Relaxed structures from a DFT study of an O vacancy near the interface of amorphous HfO2 on amorphous InGa3Zn2O8

They can include metastable forms and reference structures, such as a clean host or a free molecule. Learned potentials proposed many of the starting structures, and made any amorphous part.

A periodic cell (Ga60Hf80In20O319Zn40), relaxed in HSE06:
519
Lattice="11 11 0 -11 11 0 0 0 25.96" pbc="T T T"
O -4.773 8.4 0.028
Ga 0.87 15.799 0.15
Ga 0.889 4.902 0.152
O 0.645 1.38 0.406
O 0.589 12.3 0.448
Ga -9.223 9.363 0.561
Ga 1.833 9.404 0.616
O 4.535 5.7 0.678
O 3.307 8.285 0.735
O -6.755 10.976 0.664
O 4.497 16.737 0.718
O -0.651 5.951 0.917
O 0.295 8.34 0.94
O -7.597 8.443 0.891
O -0.715 16.823 0.909
O 0.41 19.139 0.873
Zn -6.22 12.872 0.987
Zn 4.849 12.884 1.03
In -1.211 2.471 1.139
In -1.243 13.405 1.097
O -3.249 9.931 1.29
O 7.754 9.918 1.276
O 1.842 5.564 1.636
O 1.823 16.513 1.619
O -3.815 5.881 1.717
Zn -3.683 11.822 1.697
Zn 7.386 11.813 1.727
O -3.806 16.817 1.685
Zn 7.045 7.938 1.778
Zn -3.952 7.977 1.801
In -1.194 20.761 1.839
In -1.211 9.753 1.917
Ga 4.672 10.019 2.028
O -9.94 10.391 1.956
Zn 5.676 15.637 2.049
Ga -6.526 9.764 2.089
O 1.21 10.41 2.063
O -4.762 13.599 2.132
O 6.222 13.738 2.124
Zn -5.291 15.556 2.057
Ga -9.575 12.305 2.154
Ga 1.435 12.298 2.174
O -7.83 13.045 2.192
O 3.211 12.997 2.158
Ga 0.499 17.758 2.236
Ga 0.538 6.831 2.264
O 0.613 3.042 2.418
In 3.523 6.803 2.372
O -2.045 7.744 2.425
O 0.649 14.032 2.405
In 3.441 17.764 2.439
O -2.006 18.746 2.366
O -1.626 11.833 2.471
O 9.367 11.854 2.483
O -2.067 14.706 2.547
Ga -2.108 16.602 2.534
O -2.056 3.792 2.555
Ga -2.102 5.686 2.58
Zn 2.629 3.878 2.688
Zn 2.63 14.837 2.694
O 5.241 8.096 2.827
O -5.814 8.068 2.858
O -5.223 11.031 2.961
O 1.797 7.902 3.08
O 5.963 11.219 3.075
O 1.71 18.84 3.123
O 4.239 4.949 3.344
O 4.206 15.931 3.369
O -0.37 5.832 3.535
O -7.659 10.157 3.488
O -0.399 16.777 3.525
O 3.57 10.186 3.582
Zn -3.436 13.866 3.616
Zn 7.527 13.984 3.566
Ga -9.495 9.645 3.733
Ga 1.763 9.691 3.749
Zn -6.952 12.005 3.705
Zn 4.163 12.077 3.747
Ga 0.175 4.104 3.899
Ga 0.165 15.062 3.889
O -0.854 9.66 4.042
O -0.695 20.624 3.974
O -9.818 11.754 4.093
O 1.212 11.766 4.135
O -2.791 17.02 4.307
O -2.772 6.024 4.369
Ga -4.266 10.648 4.463
In -0.9 11.771 4.522
In 10.109 11.797 4.512
In -1.971 18.946 4.499
O 1.917 4.31 4.556
In -2.025 7.976 4.565
Ga 6.817 10.658 4.568
O 1.896 15.279 4.57
Ga -5.618 7.863 4.719
Ga 5.409 7.897 4.683
O -3.976 8.877 4.705
O 7.087 8.878 4.711
O 3.483 6.937 4.885
O -2.986 11.966 4.932
O 3.465 17.906 4.897
O -0.723 2.98 5.045
O -0.744 13.952 5.036
Ga 3.482 5.095 5.138
O 8.108 11.922 5.058
O -4.402 14.57 5.079
O 6.648 14.552 5.126
Ga 3.456 16.054 5.168
O -7.311 12.949 5.283
O 3.71 13.033 5.287
Ga -3.781 5.189 5.6
O 1.623 9.278 5.567
Ga -3.799 16.197 5.551
O 1.597 20.285 5.585
O -5.107 6.431 5.72
O 5.898 6.458 5.697
O -5.142 11.236 5.97
O 5.892 11.265 6.035
In -9.092 12.259 6.031
In 1.936 12.31 6.034
Ga 2.744 19.022 6.147
Ga 2.779 8.028 6.161
Zn -5.937 13.915 6.161
Zn 5.102 13.924 6.207
O -6.449 8.688 6.358
O 4.58 8.704 6.366
O -1.276 7.912 6.493
O -1.281 18.902 6.454
O -0.172 0.33 6.583
O -0.189 11.338 6.58
Zn 0.013 9.339 6.656
Zn 0.001 20.323 6.687
Ga -0.547 3.402 6.815
O 4.082 4.548 6.819
Ga -3.565 12.105 6.751
Ga 7.485 12.126 6.826
Ga -0.56 14.403 6.801
O 4.082 15.546 6.845
Ga -6.267 10.379 7.108
Ga 4.748 10.387 7.135
O 1.064 2.656 7.324
O -0.464 5.146 7.312
O -3.06 5.196 7.319
O 1.056 13.674 7.325
O -0.473 16.148 7.291
O -3.071 16.194 7.274
Zn -5.35 7.234 7.418
Zn 5.672 7.245 7.401
O -7.98 11.002 7.389
O 3.029 11.022 7.383
O -1.89 2.33 7.613
Ga -1.872 6.615 7.644
O -4.684 13.326 7.566
O -1.915 13.333 7.573
O 6.339 13.344 7.613
Ga -1.884 17.612 7.619
O 2.046 7.429 7.723
O 2.032 18.425 7.725
O -2.709 10.77 7.78
O 8.317 10.77 7.85
O -3.609 7.653 8.234
O 7.407 7.651 8.24
Ga -1.102 11.649 8.198
Ga 9.94 11.637 8.227
Zn 0.931 5.896 8.286
Zn 0.915 16.889 8.285
O -5.232 10.399 8.608
O 5.774 10.397 8.645
In -3.297 3.616 8.715
O 0.413 9.801 8.659
In -3.315 14.61 8.674
O 0.401 20.81 8.676
Ga 4.218 4.678 8.755
Ga -3.56 9.421 8.848
Ga 4.212 15.674 8.78
O -6.461 6.658 8.897
O 4.552 6.664 8.88
Ga 7.452 9.413 8.877
Ga -8.804 10.341 8.903
Ga 2.196 10.348 8.892
Zn 1.786 2.664 9.03
Zn 1.774 13.666 9.034
O -0.799 6.896 9.232
Zn -5.53 12.545 9.179
Zn 5.48 12.555 9.209
O -7.222 13.887 9.152
O 3.769 13.884 9.161
O -0.805 17.892 9.216
Ga 2.86 7.397 9.453
Ga 2.845 18.389 9.456
O 2.381 5.469 9.601
O -7.553 9.177 9.586
O 3.455 9.189 9.576
O -4.986 15.639 9.562
O 6.011 15.64 9.583
O 2.363 16.464 9.605
Ga -0.274 8.693 10.007
O -9.043 11.781 9.975
O 1.95 11.784 9.97
O -1.1 11.993 10.028
Ga -0.275 19.682 10.021
O -2.056 9.325 10.115
O 8.956 9.31 10.148
O 9.922 11.995 10.058
O -3.825 13.062 10.09
O 7.192 13.057 10.117
In -4.678 6.648 10.191
In 6.323 6.644 10.186
O -2.132 15.157 10.441
O -2.126 4.161 10.474
O -4.579 8.838 10.479
O 6.431 8.828 10.493
O 1.346 7.833 10.603
O 1.335 18.824 10.611
Ga -1.442 5.873 10.699
Ga -6.138 9.892 10.667
Ga 4.873 9.898 10.659
Ga -1.448 16.863 10.682
O 1.133 3.152 10.769
O -6.17 11.711 10.772
O 4.831 11.719 10.792
O 1.117 14.15 10.772
Ga -2.693 11.947 11.01
Ga 8.323 11.932 11.026
Zn 0.48 11.448 11.131
O -2.856 6.861 11.172
Zn -10.498 11.439 11.153
In -7.68 13.001 11.208
In 3.309 13 11.21
O -2.859 17.846 11.179
Ga 1.852 4.815 11.399
Ga 1.837 15.81 11.407
Zn -3.751 14.485 11.561
Zn 7.257 14.47 11.59
O 3.533 4.015 11.71
O -0.015 5.326 11.695
Ga -3.049 8.817 11.666
Ga 7.955 8.797 11.689
O 3.522 15.019 11.706
O -0.03 16.325 11.702
O 0.084 9.6 11.843
O -5.911 6.669 11.87
O 5.084 6.67 11.862
O 0.099 20.598 11.864
In -0.704 3.141 12.036
In -0.716 14.146 12.045
O -3.302 10.694 12.202
O 7.704 10.68 12.214
O -6.482 9.376 12.379
O 4.525 9.379 12.373
Ga 4.734 5.056 12.527
Ga 1.135 8.036 12.486
O -2.633 13.106 12.501
O 8.377 13.092 12.518
Ga 4.727 16.055 12.526
Ga 1.132 19.032 12.501
O -0.003 1.288 12.832
O 2.11 6.318 12.819
O -0.007 12.29 12.82
O 2.102 17.317 12.829
O 2.813 11.947 12.922
O -8.18 11.952 12.925
O -4.767 15.119 12.98
O 6.214 15.102 12.984
Zn -5.308 8.062 13.178
Zn 5.689 8.061 13.175
O 1.272 3.717 13.352
O -0.407 7.406 13.4
O 7.595 8.238 13.374
O -3.404 8.256 13.354
O 1.271 14.714 13.355
O -0.407 18.404 13.42
Zn -0.62 10.415 13.458
Zn 10.382 10.41 13.472
Zn -7.551 10.218 13.621
Zn 3.452 10.219 13.615
O -1.297 4.202 13.802
O -1.295 15.197 13.821
Hf 0.252 5.52 13.867
Hf 0.251 16.516 13.881
O 2.11 8.614 14.043
Hf 1.571 1.941 14.105
Hf -3.581 11.798 14.086
Hf 7.423 11.795 14.087
Hf 1.572 12.934 14.108
O 2.108 19.612 14.059
O 4.301 5.24 14.372
O 4.292 16.237 14.371
Zn -2.083 7.466 14.507
Zn -2.076 18.462 14.532
Hf 3.181 6.922 14.697
O -2.076 10.675 14.727
O 8.924 10.672 14.736
O -5.265 13.023 14.706
O 5.737 13.006 14.715
Hf 3.176 17.917 14.708
O -6.085 7.935 14.956
O 4.924 7.93 14.959
Hf -5.264 15.012 15.045
Hf 5.716 14.997 15.045
O -10.484 10.765 15.07
O 0.524 10.774 15.052
O -4.883 10.613 15.26
O 6.13 10.601 15.268
O -2.517 13.123 15.341
O 8.484 13.124 15.336
O 1.66 5.684 15.36
O 1.659 16.676 15.375
O -7.711 10.582 15.519
O 3.292 10.576 15.518
O -7.962 13.448 15.498
O 3.049 13.436 15.495
O -3.691 5.039 15.587
O -0.929 5.941 15.608
O -3.674 16.043 15.613
O -0.92 16.935 15.629
O 0.421 2.16 15.771
Hf -1.88 4.085 15.796
O 0.426 13.16 15.776
Hf -1.864 15.078 15.818
O -3.057 7.88 16.131
Hf 1.573 9.449 16.145
Hf -1.053 11.832 16.107
Hf 9.941 11.834 16.112
Hf -6.408 11.985 16.097
Hf 4.614 11.959 16.115
Hf -9.428 9.441 16.151
O -3.032 18.88 16.161
Hf -4.846 8.848 16.412
Hf 6.173 8.841 16.413
O 2.717 7.679 16.585
O 2.709 18.67 16.599
O -0.004 8.096 16.693
O -0.005 19.097 16.726
O -0.054 4.104 17.045
O -5.597 14.93 17.03
O 5.405 14.933 17.032
Hf 0.668 6.187 17.068
O -0.041 15.092 17.059
Hf 0.676 17.185 17.089
Hf 1.821 2.97 17.153
Hf 1.841 13.971 17.152
O -5.525 7.172 17.54
O 5.494 7.163 17.547
O -0.903 10.363 17.493
O 10.083 10.374 17.517
O -5.075 12.191 17.602
O 5.966 12.196 17.61
O -2.566 4.267 17.709
Hf -1.876 8.478 17.711
O -2.551 15.243 17.732
Hf -4.163 5.609 17.794
Hf -4.145 16.589 17.809
Hf -1.869 19.475 17.756
O -1.481 1.832 17.884
O -6.068 9.689 17.918
O -3.525 9.678 17.877
O 4.931 9.697 17.882
O 7.476 9.662 17.908
O -8.855 10.084 17.889
O 2.117 10.092 17.892
O -1.467 12.8 17.895
O 3.51 12.849 17.877
O -7.524 12.855 17.882
O 2.164 4.811 18.002
O 2.175 15.807 18.015
Hf 3.702 8.049 18.41
Hf -7.326 8.061 18.433
O 1.03 1.763 18.568
O 1.073 12.779 18.574
O -2.762 6.836 18.657
O -2.758 17.812 18.687
Hf -5.743 13.82 18.796
Hf 5.286 13.823 18.796
Hf -0.956 3.647 18.895
O -0.251 5.753 18.905
Hf -0.929 14.606 18.911
O -0.24 16.721 18.924
O 1.664 7.49 18.959
O 1.648 18.482 18.984
Hf -4.636 10.91 19.179
Hf 6.412 10.92 19.204
Hf -0.963 11.369 19.262
Hf 10.07 11.428 19.253
Hf -8.355 11.485 19.318
Hf 2.677 11.486 19.304
O -4.922 15.726 19.424
O 6.063 15.757 19.409
O -0.865 8.429 19.511
O -0.872 19.39 19.558
O 3.833 6.424 19.654
O 3.827 17.439 19.666
O -4.112 13.071 19.787
O 6.913 13.087 19.815
Hf 1.772 5.603 19.907
Hf 1.775 16.59 19.922
O -6.402 11.918 19.98
O 4.638 11.92 19.969
O -7.77 9.397 20.086
O 3.275 9.396 20.051
O -2.693 10.775 20.091
O 8.363 10.792 20.112
O -10.241 10.754 20.167
O 0.757 10.771 20.197
O 0.715 3.892 20.321
O -2.155 4.524 20.26
O -2.127 15.48 20.285
Hf -1.554 6.507 20.428
O -6.839 14.425 20.416
O 4.179 14.431 20.415
O 0.735 14.859 20.351
O -1.154 2.084 20.469
Hf 0.977 8.745 20.453
O -1.115 13.028 20.454
Hf -1.541 17.462 20.452
Hf 0.953 19.742 20.504
O -4.928 9.718 20.892
O 6.143 9.716 20.896
O -8.67 12.593 21.138
O 2.393 12.553 21.132
Hf 4.728 5.298 21.171
Hf 4.742 16.317 21.162
O 0.407 6.808 21.253
O -3.01 7.652 21.283
Hf -3.429 14.241 21.268
Hf 7.626 14.242 21.294
O 0.403 17.758 21.274
O -2.927 18.658 21.333
Hf 0.537 2.299 21.549
Hf 0.588 13.22 21.516
O 2.646 5.592 21.728
O 2.658 16.57 21.739
Hf 4.385 9.009 21.82
Hf -3.016 9.599 21.765
Hf 8.104 9.607 21.796
Hf -6.675 9.024 21.868
O -0.86 9.401 21.894
O -0.735 20.453 21.942
O -4.362 4.887 21.966
O -5.738 7.161 22.015
O 5.282 7.161 21.986
Hf -6.813 12.993 21.986
Hf 4.237 13.024 21.97
O -4.373 15.894 21.965
O 2.289 8.445 22.091
O 2.267 19.411 22.135
O -1.866 5.731 22.454
O -6.801 10.945 22.523
O 4.271 10.95 22.485
O -4.798 13.131 22.494
O 6.246 13.118 22.539
O -1.873 16.681 22.521
Hf -3.781 6.653 22.935
O -2.308 13.752 22.888
O -6.774 14.947 22.874
O 4.267 14.974 22.878
O -2.282 2.824 22.951
Hf 1.648 6.793 23.048
Hf -3.77 17.654 22.951
O 0.466 3.489 23.137
O 0.515 14.348 23.143
Hf 1.624 17.736 23.066
O 0.395 0.948 23.253
O 0.442 11.835 23.262
O 7.123 8.715 23.434
O -2.475 10.79 23.404
O -3.876 8.678 23.466
O 8.642 10.737 23.487
Hf -0.516 10.139 23.644
Hf -0.332 21.135 23.743
Hf -1.296 15.262 23.813
Hf -1.337 4.413 23.864
O 3.229 12.72 23.947
O 0.451 8.328 24.038
O -6.775 8.912 24.016
O 4.261 8.929 23.965
O -7.86 12.705 24.022
O 0.359 19.183 23.977
O 3.12 6.327 24.337
O 5.792 5.933 24.428
Hf -3.902 13.181 24.387
Hf 7.145 13.232 24.438
O 3.089 17.315 24.403
O 0.316 5.846 24.463
O -5.208 5.965 24.469
Hf 4.057 10.886 24.457
O 0.299 16.742 24.476
Hf -7.108 10.856 24.558
Hf 1.256 2.201 24.676
O -2.495 6.614 24.713
O -4.969 11.311 24.702
Hf 1.322 13.041 24.709
Hf 4.156 4.468 24.764
O 6.069 11.294 24.845
Hf 4.135 15.45 24.765
O -2.589 17.734 24.756
O -3.004 3.996 24.997
O -9.12 10.295 24.959
O -2.958 14.947 24.971
Hf -3.566 9.914 25.126
Hf 7.513 9.859 25.129
O 2.21 10.561 25.221
Hf -6.401 7.438 25.344
Hf 4.603 7.449 25.311
O -1.526 9.373 25.334
Hf -0.789 7.409 25.367
O -5.571 13.987 25.387
O 5.417 13.979 25.396
Hf -0.811 18.322 25.37
O -0.334 3.558 25.546
O 2.325 3.843 25.452
O -0.31 14.436 25.513
O 2.336 14.75 25.463
O -1.401 20.398 25.453
Zn -3.772 5.546 25.813
Zn -3.772 16.49 25.772
O 6.266 8.36 25.938
O -2.796 12.305 25.881
O 8.241 12.395 25.941
